Relaxed crystal structures

LaCo2 (P6/mmm), relaxed in r2SCAN:
{"group": "P6/mmm", "cell": {"a": 3.971, "c": 4.34}, "sites": [["La", "1a", 0, 0, 0], ["Co", "2d", "1/3", "2/3", 0.5]]}

PaAl2 (P6/mmm), relaxed in r2SCAN:
{"group": "P6/mmm", "cell": {"a": 4.616, "c": 3.275}, "sites": [["Pa", "1a", 0, 0, 0], ["Al", "2d", "1/3", "2/3", 0.5]]}

ZrAl2 (P6/mmm), relaxed in r2SCAN:
{"group": "P6/mmm", "cell": {"a": 4.398, "c": 3.214}, "sites": [["Zr", "1a", 0, 0, 0], ["Al", "2d", "1/3", "2/3", 0.5]]}

TiBe2 (P6/mmm), relaxed in r2SCAN:
{"group": "P6/mmm", "cell": {"a": 3.706, "c": 2.866}, "sites": [["Ti", "1a", 0, 0, 0], ["Be", "2d", "1/3", "2/3", 0.5]]}

LaNi2 (P6/mmm), relaxed in r2SCAN:
{"group": "P6/mmm", "cell": {"a": 4.042, "c": 4.057}, "sites": [["La", "1a", 0, 0, 0], ["Ni", "2d", "1/3", "2/3", 0.5]]}

AcAl2 (P6/mmm), relaxed in r2SCAN:
{"group": "P6/mmm", "cell": {"a": 4.525, "c": 4.754}, "sites": [["Ac", "1a", 0, 0, 0], ["Al", "2d", "1/3", "2/3", 0.5]]}

LaAl2 (P63/mmc), relaxed in r2SCAN:
{"group": "P6_3/mmc", "cell": {"a": 5.75, "c": 9.436}, "sites": [["La", "4f", "1/3", "2/3", 0.0694], ["Al", "2a", 0, 0, 0], ["Al", "6h", 0.8295, 0.659, 0.25]]}
